Relaxed structures: Zn0.5625Cd0.4375Se/Hg0.125Zn0.875Se on Zn0.75Cd0.25Se(001)

Each layer is strained to the substrate's lattice, and an alloy is one quasirandom cell.

Bulk Zn0.5625Cd0.4375Se, strained in its (001) plane (7 Cd, 16 Se and 9 Zn atoms), relaxed in r2SCAN+rVV10:
32
Lattice="8.1515 0 0 0 8.1515 0 0 0 11.9147" pbc="T T T"
Zn 0.035 0.032 0.677
Zn 4.036 0.043 0.672
Zn 0.046 4.028 0.681
Cd 4.037 4.032 0.678
Se 6.107 0.006 1.971
Se 2.039 0.114 2.099
Se 6.225 4.079 2.121
Se 1.933 3.956 2.254
Zn 2.018 1.973 3.686
Cd 6.122 1.982 3.697
Cd 2.025 6.166 3.681
Cd 6.127 6.178 3.691
Se 0.115 1.915 5.209
Se 3.953 1.929 5.188
Se 0.002 6.223 5.347
Se 4.073 6.223 5.326
Zn 0.037 0.039 6.77
Zn 4.028 0.045 6.768
Cd 0.048 4.026 6.762
Cd 4.027 4.032 6.762
Se 6.119 0.124 8.096
Se 2.02 0.01 8.229
Se 6.115 3.966 8.333
Se 2.037 4.084 8.464
Zn 2.017 1.981 9.716
Zn 6.142 1.971 9.708
Zn 2.014 6.187 9.721
Cd 6.149 6.192 9.711
Se 4.08 1.918 11.039
Se 0.004 2.016 11.142
Se 3.966 6.23 11.165
Se 0.121 6.118 11.27

Bulk Hg0.125Zn0.875Se, strained in its (001) plane (Hg0.125Zn0.875Se), relaxed in r2SCAN+rVV10:
{"group": "C2", "cell": {"a": 11.528, "b": 11.528, "c": 11.276, "beta": 90.0}, "sites": [["Hg", "4c", 0.1277, 0.8767, 0.8721], ["Se", "2a", 0, 0.25, 0], ["Se", "2a", 0, 0.7352, 0], ["Se", "2b", 0, 0.2515, 0.5], ["Se", "2b", 0, 0.7498, 0.5], ["Se", "4c", 0.001, 0.499, 0.2528], ["Se", "4c", 0.0076, 0.0075, 0.2601], ["Se", "4c", 0.2425, 0.2431, 0.2625], ["Se", "4c", 0.2426, 0.5077, 0.99], ["Se", "4c", 0.2492, 0.4992, 0.4973], ["Se", "4c", 0.2498, 0.2498, 0.7497], ["Zn", "4c", 0.1224, 0.3744, 0.8722], ["Zn", "4c", 0.1226, 0.3754, 0.3777], ["Zn", "4c", 0.1241, 0.6221, 0.6217], ["Zn", "4c", 0.1245, 0.1279, 0.1275], ["Zn", "4c", 0.1255, 0.1276, 0.6224], ["Zn", "4c", 0.1258, 0.6222, 0.1284], ["Zn", "4c", 0.1277, 0.8742, 0.3779]]}

A superlattice of the two layers (11 Cd, 4 Hg, 48 Se and 33 Zn atoms), relaxed in r2SCAN:
96
Lattice="8.1515 0 0 0 8.1515 0 0 0 34.7856" pbc="T T T"
Zn 0.044 8.136 0.678
Zn 4.033 8.136 0.698
Zn 0.059 4.078 0.752
Cd 4.039 4.093 0.833
Se 6.117 8.148 1.978
Se 2.034 0.048 2.128
Se 6.253 4.084 2.2
Se 1.915 3.985 2.348
Zn 2.013 1.943 3.685
Cd 6.126 1.96 3.724
Cd 6.138 6.2 3.732
Cd 2.022 6.171 3.785
Se 0.12 1.894 5.226
Se 3.947 1.915 5.194
Se 4.095 6.216 5.374
Se 8.138 6.213 5.41
Zn 0.032 0.038 6.801
Zn 4.03 0.046 6.788
Cd 0.044 3.997 6.786
Cd 4.029 4.01 6.781
Se 6.117 0.126 8.106
Se 2.02 0.007 8.231
Se 6.113 3.962 8.357
Se 2.037 4.078 8.481
Zn 2.012 1.968 9.716
Zn 6.143 1.96 9.713
Zn 2.011 6.193 9.72
Cd 6.156 6.198 9.719
Se 4.078 1.884 11.02
Se 0.002 1.996 11.135
Se 3.965 6.264 11.156
Se 0.125 6.136 11.276
Cd 4.044 4.03 12.495
Zn 0.032 0.039 12.622
Zn 4.036 0.052 12.617
Zn 0.045 4.02 12.552
Se 6.103 0.016 13.932
Se 6.207 4.066 13.946
Se 2.041 0.153 14.053
Se 1.96 3.933 14.069
Cd 2.047 6.12 15.491
Zn 2.047 2.048 15.62
Cd 6.086 2.042 15.606
Cd 6.085 6.117 15.566
Se 0.099 2.162 17.08
Se 0.02 6.011 17.12
Se 3.963 2.043 17.169
Se 4.032 6.112 17.202
Hg 0.049 0.028 18.609
Zn 4.012 0 18.554
Zn 0.054 4.086 18.582
Zn 4.022 4.08 18.575
Se 6.113 4.182 19.872
Se 2.039 4.073 20.044
Se 5.975 8.045 19.987
Se 2.166 0.005 20.154
Hg 6.106 2.079 21.448
Zn 6.092 6.085 21.42
Zn 2.059 2.065 21.47
Zn 2.051 6.089 21.469
Se 4.085 6.1 22.849
Se 8.135 6.113 22.817
Se 0.115 2.036 22.941
Se 3.966 2.041 22.97
Zn 0.012 4.105 24.25
Zn 4.063 4.103 24.251
Zn 0.01 8.12 24.258
Zn 4.062 8.119 24.263
Se 2.051 4.091 25.615
Se 6.099 4.077 25.591
Se 6.111 8.15 25.629
Se 2.037 8.139 25.652
Zn 2.066 2.059 26.991
Zn 6.083 2.058 26.988
Zn 2.063 6.097 26.99
Zn 6.082 6.094 26.984
Se 8.15 2.175 28.301
Se 0.004 5.988 28.273
Se 4.076 2.04 28.425
Se 4.063 6.111 28.391
Zn 0.024 4.1 29.804
Zn 4.057 4.094 29.8
Hg 0.029 8.149 29.757
Zn 4.054 8.132 29.785
Se 6.12 4.218 31.132
Se 2.038 4.082 31.222
Se 6.008 8.025 31.225
Se 2.143 8.149 31.31
Zn 2.042 2.059 32.623
Hg 6.134 2.077 32.648
Zn 2.039 6.097 32.652
Zn 6.126 6.1 32.705
Se 4.061 6.171 34.032
Se 3.95 1.976 34.11
Se 0.031 6.087 34.082
Se 0.14 2.056 34.154
